Relaxed structures from a DFT study of Ga on As's site at the As core of the 90° Shockley partial in GaAs (F-43m)

They can include metastable forms and reference structures, such as a clean host or a free molecule. Learned potentials proposed many of the starting structures, and made any amorphous part.

The defect in the dipole's cell (As287Ga289, charge -2), relaxed in r2SCAN:
576
Lattice="19.6274 -19.6999 0.0151 21.968 19.6999 -0.0305 0 0 16.0337" pbc="T T T"
As 20.428 -16.826 0.011
Ga 22.718 -15.996 0.01
As 15.677 -13.532 0.01
As 22.623 -13.538 0.007
Ga 17.996 -12.712 0.012
As 17.967 -10.25 0.008
As 10.979 -10.25 0.02
Ga 20.287 -9.435 0.006
As 20.322 -6.977 0.007
Ga 22.64 -6.152 0.002
Ga 29.515 -6.177 0.01
Ga 8.594 -6.112 0.016
Ga 15.702 -6.138 0
As 8.502 -3.656 0.017
As 22.761 -3.695 0.002
As 29.572 -3.726 -0.005
Ga 3.807 -2.863 0.014
Ga 18.191 -2.87 0
As 18.532 -0.426 -0.001
Ga 1.104 0.415 0.022
As 35.44 2.821 0.002
As 21.149 2.866 -0.006
As 14.361 3 -0.01
Ga 16.645 3.748 -0.001
Ga 23.487 3.697 -0.012
Ga 37.743 3.705 -0.008
As 30.596 6.113 0.028
As 16.713 6.183 0.004
As 23.589 6.156 -0.005
Ga 19.008 6.988 -0.004
Ga 25.922 6.969 -0.003
Ga 32.935 6.956 -0.005
As 12.134 9.411 -0.015
As 19.025 9.435 0
As 25.95 9.434 -0.004
Ga 14.433 10.202 0.028
Ga 21.322 10.262 -0.008
Ga 28.274 10.263 0.007
As 21.28 12.717 -0.011
As 28.245 12.729 -0.007
Ga 16.684 13.467 -0.008
Ga 23.582 13.542 -0.013
As 23.472 15.998 -0.022
Ga 18.844 16.794 -0.017
As 3.447 -0.413 0.079
Ga 7.908 0.4 0.057
Ga 30.59 3.621 0.059
As 14.406 12.633 0.07
Ga 31.896 -2.997 0.18
Ga 13.886 0.619 0.268
As 32.475 -0.612 0.726
Ga 11.643 0.611 1.301
As 34.757 -0.616 1.781
Ga 12.177 -6.047 1.942
As 12.239 -3.565 1.851
As 28.78 -0.468 1.929
Ga 24.31 0.419 1.936
As 10.97 2.933 1.894
Ga 8.705 7.016 1.944
As 16.981 -16.818 2.014
Ga 19.282 -15.987 2.018
As 19.17 -13.533 2.013
As 26.047 -13.504 1.988
Ga 14.465 -12.748 2.015
Ga 21.475 -12.714 2.01
As 14.464 -10.263 2.009
As 21.441 -10.259 2.007
As 28.308 -10.254 1.987
Ga 30.619 -9.499 1.998
Ga 9.816 -9.386 2.028
Ga 16.798 -9.434 2.014
Ga 23.743 -9.429 2.006
As 30.608 -7.075 2.002
As 16.838 -6.965 2.019
As 23.773 -6.979 2.004
As 9.827 -6.893 2.016
Ga 19.175 -6.153 2.012
Ga 26.08 -6.167 1.996
As 5.023 -3.665 2.026
As 19.302 -3.694 2.018
As 26.173 -3.714 1.993
Ga 35.114 -3.037 2.014
Ga 21.642 -2.861 2.002
Ga 28.485 -2.926 1.999
Ga 14.683 -2.808 1.978
As 21.956 -0.412 1.992
Ga 17.5 0.408 2.029
Ga 39.285 0.427 1.984
As 4.237 2.874 1.999
As 17.721 2.865 2.002
As 24.64 2.867 1.988
Ga 34.145 3.56 2.004
Ga 20.026 3.693 2.001
Ga 27.022 3.658 1.986
Ga 6.491 3.756 1.96
Ga 13.213 3.821 1.968
As 20.133 6.15 2
As 27.091 6.134 1.999
As 34.098 6.069 1.992
As 13.272 6.238 2
Ga 29.437 6.948 2.036
Ga 15.579 6.981 2.01
Ga 22.442 6.982 1.999
As 15.585 9.413 2.027
As 22.475 9.442 1.999
As 29.461 9.438 2.013
Ga 17.873 10.239 2.007
Ga 24.79 10.269 1.999
As 17.833 12.684 2.006
As 24.761 12.731 1.994
Ga 20.116 13.521 1.997
Ga 27.077 13.574 1.998
As 20.007 15.973 1.986
Ga 22.284 16.814 1.983
As 21.97 19.272 1.993
Ga 32.895 -6.293 2.111
Ga 7.343 -2.788 2.063
As 15.208 -0.399 2.059
Ga 4.647 0.425 2.066
As 31.701 2.765 2.12
As 32.856 -3.866 2.223
As 7.031 -0.335 2.203
Ga 31.04 0.372 2.432
As 11.753 -0.359 3.631
Ga 11.19 -2.746 3.912
As 38.096 -0.43 3.93
Ga 27.656 0.392 3.898
Ga 35.712 0.407 3.889
Ga 9.858 3.805 3.924
As 9.847 6.235 3.94
As 20.44 -16.823 4.02
Ga 22.73 -15.994 4.022
As 15.674 -13.543 4.015
As 22.619 -13.543 4.014
Ga 17.996 -12.719 4.014
Ga 24.911 -12.718 4.007
As 10.98 -10.261 4.025
As 17.971 -10.259 4.013
As 24.867 -10.273 4.007
Ga 27.164 -9.472 3.997
Ga 13.301 -9.388 4.004
Ga 20.29 -9.44 4.011
As 20.329 -6.983 4.01
As 27.161 -7.041 4.004
As 13.321 -6.897 3.982
Ga 29.473 -6.326 4.008
Ga 22.644 -6.152 4.006
Ga 15.678 -6.109 4.02
Ga 8.672 -5.996 4.026
As 29.46 -3.914 3.997
As 36.242 -3.775 4.037
As 22.763 -3.698 4.002
As 15.774 -3.643 4.03
As 8.698 -3.488 4.03
Ga 3.784 -2.876 4.02
Ga 18.158 -2.851 4.018
Ga 25.083 -2.875 3.995
As 3.448 -0.42 4.021
As 25.346 -0.422 3.973
Ga 1.131 0.421 4.002
Ga 14.052 0.396 4.045
Ga 20.862 0.417 4.025
As 28.153 2.823 4.022
As 14.286 2.869 3.955
As 21.158 2.869 4.004
As 35.416 2.853 3.995
As 7.574 3 3.99
Ga 16.585 3.678 4
Ga 23.495 3.698 3.995
Ga 37.748 3.696 3.98
As 16.686 6.131 4.01
As 23.599 6.162 4
Ga 32.938 6.941 4.005
Ga 12.139 7.02 4.001
Ga 18.986 6.957 4.004
Ga 25.932 6.983 4
As 12.13 9.445 4.007
As 19.015 9.409 4.006
As 25.972 9.457 3.999
Ga 14.441 10.197 4.036
Ga 21.312 10.246 4.004
Ga 28.299 10.311 4.005
As 21.274 12.702 4
As 28.304 12.794 3.997
Ga 16.69 13.478 4.02
Ga 23.574 13.53 3.997
As 23.458 15.985 3.989
Ga 18.853 16.815 3.985
As 18.514 -0.408 4.077
Ga 30.578 3.601 4.12
As 30.595 6.096 4.065
As 14.423 12.624 4.076
Ga 31.674 -3.043 4.231
Ga 8.07 0.611 4.289
As 31.15 -0.639 4.762
Ga 10.308 0.602 5.326
As 28.852 -0.621 5.77
As 34.785 -0.48 5.93
Ga 39.256 0.417 5.941
As 10.941 2.924 5.905
As 16.958 -16.825 6.02
Ga 19.268 -15.998 6.022
As 19.16 -13.54 6.022
As 26.045 -13.502 6.025
Ga 14.503 -12.705 6.019
Ga 21.468 -12.722 6.02
As 21.432 -10.267 6.018
As 28.31 -10.257 6.001
As 14.483 -10.234 6.005
Ga 30.613 -9.477 6.029
Ga 9.817 -9.388 6.027
Ga 16.814 -9.424 6.015
Ga 23.734 -9.441 6.01
As 30.605 -7.051 6.038
As 16.853 -6.964 6.009
As 23.758 -6.992 6.013
As 9.826 -6.896 6.027
Ga 19.188 -6.153 6.012
Ga 26.065 -6.198 6.012
Ga 12.173 -6.048 6.006
As 26.131 -3.754 6.011
As 4.999 -3.696 6.016
As 19.316 -3.698 6.008
As 12.226 -3.561 6.004
Ga 28.436 -3.027 5.992
Ga 21.655 -2.866 6.009
Ga 35.076 -2.945 6.018
Ga 7.305 -2.808 6.014
As 21.983 -0.419 6.015
Ga 24.307 0.431 5.999
As 4.234 2.879 6.015
As 17.698 2.861 6.012
As 24.627 2.878 6.007
Ga 13.233 3.714 5.969
Ga 20.018 3.683 6.005
Ga 26.991 3.687 6.007
Ga 34.231 3.68 6.036
Ga 6.498 3.758 6.019
As 20.127 6.143 6.009
As 34.152 6.15 6.01
As 13.258 6.162 5.989
As 27.082 6.155 6.011
Ga 8.71 7.006 5.962
Ga 15.559 6.953 6.014
Ga 22.44 6.972 6.005
Ga 29.421 6.985 6.036
As 15.579 9.392 6.033
As 22.472 9.431 6.007
As 29.454 9.462 6.014
Ga 17.872 10.217 6.011
Ga 24.787 10.254 6.004
As 17.842 12.661 6.011
As 24.752 12.715 6
Ga 20.117 13.526 6.003
Ga 27.066 13.55 5.997
As 20.009 15.984 5.993
Ga 22.288 16.824 5.993
As 21.982 19.285 5.973
Ga 32.901 -6.282 6.09
Ga 14.638 -2.779 6.056
As 6.751 -0.398 6.096
Ga 4.471 0.416 6.059
Ga 17.319 0.417 6.072
As 31.907 2.815 6.139
As 32.861 -3.851 6.171
As 14.925 -0.33 6.197
Ga 32.548 0.419 6.468
As 10.199 -0.384 7.636
Ga 10.813 -2.771 7.913
As 25.499 -0.422 7.939
Ga 27.908 0.394 7.937
Ga 35.915 0.381 7.902
Ga 9.873 3.773 7.925
As 20.429 -16.825 8.03
Ga 22.719 -15.996 8.029
As 15.677 -13.531 8.028
As 22.623 -13.538 8.024
Ga 17.997 -12.711 8.028
Ga 24.905 -12.677 8.017
As 10.981 -10.243 8.035
As 17.968 -10.249 8.025
As 24.879 -10.235 8.016
Ga 13.313 -9.411 8.013
Ga 20.288 -9.434 8.022
Ga 27.184 -9.431 8.006
As 20.324 -6.976 8.022
As 27.204 -6.987 8.018
As 13.354 -6.938 7.989
Ga 22.643 -6.151 8.019
Ga 29.511 -6.192 8.039
Ga 8.595 -6.112 8.033
Ga 15.703 -6.137 8.016
As 36.226 -3.796 8.006
As 8.502 -3.655 8.034
As 15.83 -3.682 8.011
As 22.765 -3.693 8.017
As 29.563 -3.742 8.037
Ga 3.809 -2.864 8.033
Ga 18.191 -2.869 8.016
Ga 25.09 -2.863 8.016
As 18.53 -0.425 8.015
As 38.221 -0.438 7.972
Ga 1.107 0.416 8.045
Ga 20.853 0.417 8
As 28.199 2.847 7.984
As 35.44 2.827 8.025
As 7.63 2.88 8
As 21.148 2.867 8.013
As 14.36 3.001 8.007
Ga 16.644 3.748 8.016
Ga 23.485 3.7 8.013
Ga 37.747 3.706 8.006
As 30.598 6.13 8.029
As 9.841 6.205 7.961
As 16.713 6.183 8.022
As 23.589 6.158 8.014
Ga 12.14 6.982 7.991
Ga 19.008 6.988 8.015
Ga 25.922 6.969 8.02
Ga 32.939 6.965 8.014
As 12.133 9.41 8.003
As 19.026 9.434 8.02
As 25.951 9.434 8.014
Ga 14.434 10.198 8.035
Ga 21.323 10.262 8.011
Ga 28.274 10.264 8.025
As 21.282 12.717 8.009
As 28.246 12.73 8.01
Ga 16.685 13.464 8.006
Ga 23.583 13.542 8.005
As 23.474 15.998 7.998
Ga 18.844 16.797 7.998
As 3.449 -0.413 8.098
Ga 7.909 0.4 8.075
Ga 30.6 3.647 8.086
As 14.407 12.629 8.074
Ga 31.876 -3 8.241
Ga 13.886 0.619 8.287
As 32.387 -0.599 8.75
Ga 11.643 0.612 9.319
As 34.696 -0.624 9.764
As 12.24 -3.563 9.868
As 10.97 2.933 9.912
As 16.975 -16.818 10.032
Ga 19.277 -15.988 10.035
As 19.167 -13.534 10.03
As 26.045 -13.506 10.005
Ga 14.471 -12.734 10.033
Ga 21.472 -12.716 10.026
As 14.469 -10.252 10.025
As 21.438 -10.261 10.023
As 28.305 -10.259 10.005
Ga 30.614 -9.501 10.017
Ga 9.817 -9.383 10.045
Ga 16.802 -9.428 10.031
Ga 23.74 -9.432 10.023
As 30.602 -7.081 10.029
As 16.841 -6.961 10.035
As 23.769 -6.982 10.021
As 9.828 -6.891 10.032
Ga 19.178 -6.151 10.028
Ga 26.075 -6.168 10.021
Ga 12.178 -6.045 9.959
As 5.024 -3.667 10.044
As 19.305 -3.692 10.033
As 26.174 -3.717 10.017
Ga 35.08 -3.047 10.022
Ga 21.645 -2.86 10.019
Ga 14.684 -2.807 9.995
As 28.842 -0.48 9.972
As 21.966 -0.412 9.999
Ga 17.501 0.409 10.048
Ga 24.326 0.417 9.953
Ga 39.264 0.425 9.997
As 4.237 2.872 10.017
As 17.72 2.866 10.02
As 24.65 2.867 10.004
Ga 34.132 3.592 10.02
Ga 20.026 3.694 10.02
Ga 27.037 3.653 10.024
Ga 6.49 3.754 9.977
Ga 13.213 3.822 9.985
As 20.133 6.15 10.019
As 27.097 6.132 10.016
As 34.109 6.094 10.01
As 13.271 6.239 10.018
Ga 8.703 7.013 9.961
Ga 15.577 6.984 10.026
Ga 22.443 6.982 10.019
As 15.582 9.417 10.04
As 22.475 9.442 10.018
As 29.464 9.438 10.027
Ga 17.87 10.241 10.024
Ga 24.79 10.269 10.017
As 17.829 12.687 10.024
As 24.762 12.731 10.013
Ga 20.112 13.523 10.013
Ga 27.078 13.572 10.017
As 20.002 15.976 10.003
Ga 22.28 16.815 9.999
As 21.955 19.272 10.004
Ga 32.893 -6.307 10.114
Ga 28.484 -2.922 10.053
Ga 7.344 -2.789 10.081
As 15.209 -0.398 10.076
Ga 4.649 0.424 10.084
As 31.725 2.813 10.101
Ga 29.444 6.947 10.054
As 32.843 -3.902 10.249
As 7.032 -0.335 10.22
Ga 31.113 0.424 10.604
As 11.753 -0.358 11.649
Ga 11.191 -2.746 11.929
As 38.063 -0.43 11.935
Ga 35.66 0.398 11.917
Ga 9.858 3.805 11.941
As 20.435 -16.826 12.037
Ga 22.725 -15.997 12.039
As 15.672 -13.545 12.032
As 22.615 -13.547 12.031
Ga 17.992 -12.722 12.032
Ga 24.906 -12.724 12.024
As 10.982 -10.253 12.042
As 17.969 -10.26 12.03
As 24.86 -10.281 12.025
Ga 27.155 -9.48 12.014
Ga 13.304 -9.382 12.022
Ga 20.288 -9.442 12.028
As 27.15 -7.055 12.023
As 20.326 -6.985 12.027
As 13.323 -6.892 11.999
Ga 29.452 -6.313 12.028
Ga 22.641 -6.153 12.024
Ga 15.68 -6.106 12.037
Ga 8.673 -5.997 12.044
As 29.482 -3.921 12.026
As 36.225 -3.766 12.049
As 22.761 -3.701 12.019
As 15.777 -3.64 12.046
As 8.699 -3.489 12.048
Ga 3.781 -2.876 12.036
Ga 25.08 -2.876 12.017
Ga 18.161 -2.849 12.034
As 3.442 -0.421 12.035
As 25.351 -0.427 11.98
Ga 1.122 0.418 12.014
Ga 20.872 0.416 12.039
Ga 27.679 0.353 11.952
As 28.18 2.804 12.037
As 14.286 2.87 11.973
As 21.162 2.868 12.019
As 35.397 2.854 12.009
As 7.574 3 12.007
Ga 16.583 3.681 12.018
Ga 23.5 3.693 12.012
Ga 37.73 3.69 11.996
As 16.684 6.136 12.027
As 9.847 6.235 11.958
As 23.603 6.159 12.016
Ga 12.137 7.022 12.019
Ga 18.984 6.959 12.022
Ga 25.937 6.981 12.016
Ga 32.939 6.951 12.023
As 12.129 9.446 12.026
As 19.012 9.411 12.023
As 25.973 9.455 12.016
Ga 21.309 10.248 12.021
Ga 28.303 10.305 12.024
As 21.27 12.704 12.017
As 28.306 12.79 12.015
Ga 16.678 13.488 12.034
Ga 23.57 13.531 12.013
As 23.454 15.986 12.005
Ga 18.836 16.818 11.997
As 18.521 -0.407 12.092
Ga 14.053 0.397 12.063
Ga 30.613 3.6 12.14
As 30.601 6.1 12.081
Ga 14.439 10.2 12.053
As 14.417 12.622 12.091
Ga 31.681 -2.933 12.211
Ga 8.07 0.611 12.307
Ga 31.178 -0.638 12.793
Ga 10.309 0.602 13.344
As 28.864 -0.601 13.831
Ga 39.239 0.412 13.948
As 10.941 2.925 13.922
As 16.949 -16.828 14.034
Ga 19.26 -16.001 14.038
As 19.157 -13.544 14.039
As 26.044 -13.503 14.042
Ga 14.506 -12.696 14.035
Ga 21.464 -12.726 14.038
As 21.428 -10.27 14.035
As 28.31 -10.258 14.017
As 14.486 -10.227 14.022
Ga 30.61 -9.47 14.046
Ga 9.817 -9.389 14.046
Ga 16.816 -9.42 14.032
Ga 23.73 -9.444 14.027
As 16.854 -6.961 14.026
As 23.752 -6.998 14.03
As 30.606 -7.048 14.049
As 9.827 -6.896 14.045
Ga 19.188 -6.151 14.03
Ga 26.056 -6.198 14.026
Ga 12.174 -6.048 14.024
As 26.132 -3.762 14.027
As 4.998 -3.697 14.032
As 19.316 -3.698 14.025
As 12.227 -3.561 14.022
Ga 28.421 -2.975 13.985
Ga 21.655 -2.866 14.025
Ga 35.058 -2.933 14.039
Ga 7.304 -2.808 14.031
As 34.787 -0.474 13.987
As 21.986 -0.42 14.032
Ga 24.314 0.423 14.009
As 4.232 2.878 14.031
As 17.699 2.862 14.027
As 24.636 2.873 14.021
Ga 13.233 3.715 13.986
Ga 20.02 3.682 14.02
Ga 27.006 3.682 14.008
Ga 6.497 3.758 14.036
As 20.127 6.143 14.024
As 13.258 6.163 14.006
As 27.086 6.152 14.026
As 34.16 6.162 14.025
Ga 8.709 7.006 13.98
Ga 15.557 6.958 14.033
Ga 22.441 6.97 14.019
As 22.472 9.431 14.022
As 29.457 9.455 14.036
Ga 17.868 10.222 14.027
Ga 24.787 10.254 14.02
As 17.835 12.667 14.025
As 24.751 12.715 14.015
Ga 20.111 13.529 14.018
Ga 27.065 13.549 14.013
As 20.001 15.986 14.005
Ga 22.281 16.825 14.007
As 21.972 19.285 13.984
Ga 32.905 -6.277 14.114
As 32.853 -3.865 14.148
Ga 14.639 -2.779 14.073
As 6.749 -0.399 14.111
Ga 4.468 0.415 14.073
Ga 17.324 0.417 14.088
Ga 34.217 3.694 14.055
Ga 29.428 6.974 14.056
As 15.575 9.398 14.053
As 14.929 -0.33 14.213
As 31.92 2.829 14.171
Ga 32.487 0.381 14.468
As 10.198 -0.385 15.653
Ga 10.813 -2.772 15.929
Ga 27.872 0.376 15.862
Ga 35.946 0.381 15.921
Ga 9.873 3.774 15.942
Ga 24.906 -12.676 16.033
As 24.881 -10.233 16.032
Ga 13.311 -9.414 16.031
Ga 27.186 -9.427 16.02
As 27.209 -6.983 16.029
As 13.353 -6.94 16.007
As 36.225 -3.796 16.02
As 15.829 -3.683 16.028
Ga 25.084 -2.863 16.02
As 25.475 -0.421 15.978
As 38.245 -0.441 16
Ga 20.855 0.416 16.015
As 28.186 2.833 15.998
As 7.63 2.881 16.016
As 9.842 6.206 15.978
Ga 12.14 6.983 16.008
